Relaxed structures: Cd4CCl4

In Cd4CCl4, every Cl atom was replaced by F, Br or I. Each began in the structure of Cd4CCl4, and the atoms and the lattice relaxed within its symmetry.

Cd4CCl4 (I4/mmm), unstable to distortion according to a learned potential, relaxed in PBE (VASP):
{"group": "I4/mmm", "cell": {"a": 4.799, "c": 15.634}, "sites": [["C", "2b", 0, 0, 0.5], ["Cd", "4c", 0, 0.5, 0], ["Cd", "4e", 0, 0, 0.3467], ["Cl", "4d", 0, 0.5, 0.25], ["Cl", "4e", 0, 0, 0.1056]]}

Cd4CF4 (I4/mmm), relaxed in PBE (VASP):
{"group": "I4/mmm", "cell": {"a": 4.646, "c": 11.815}, "sites": [["C", "2b", 0, 0, 0.5], ["Cd", "4c", 0, 0.5, 0], ["Cd", "4e", 0, 0, 0.3059], ["F", "4d", 0, 0.5, 0.25], ["F", "4e", 0, 0, 0.1157]]}

Cd4CI4 (I4/mmm), unstable to distortion according to a learned potential, relaxed in PBE (VASP):
{"group": "I4/mmm", "cell": {"a": 5.31, "c": 17.119}, "sites": [["C", "2b", 0, 0, 0.5], ["Cd", "4c", 0, 0.5, 0], ["Cd", "4e", 0, 0, 0.3623], ["I", "4d", 0, 0.5, 0.25], ["I", "4e", 0, 0, 0.1056]]}

Cd4CBr4 (I4/mmm), held on the lattice of Cd4CCl4, relaxed in r2SCAN (VASP):
{"group": "I4/mmm", "cell": {"a": 4.76, "c": 15.434}, "sites": [["Br", "4d", 0, 0.5, 0.25], ["Br", "4e", 0, 0, 0.1081], ["C", "2b", 0, 0, 0.5], ["Cd", "4c", 0, 0.5, 0], ["Cd", "4e", 0, 0, 0.3516]]}

Cd4CBr4 (I4/mmm), held on the lattice of Cd4CCl4, relaxed in PBE (VASP):
{"group": "I4/mmm", "cell": {"a": 4.799, "c": 15.633}, "sites": [["Br", "4d", 0, 0.5, 0.25], ["Br", "4e", 0, 0, 0.1084], ["C", "2b", 0, 0, 0.5], ["Cd", "4c", 0, 0.5, 0], ["Cd", "4e", 0, 0, 0.3523]]}
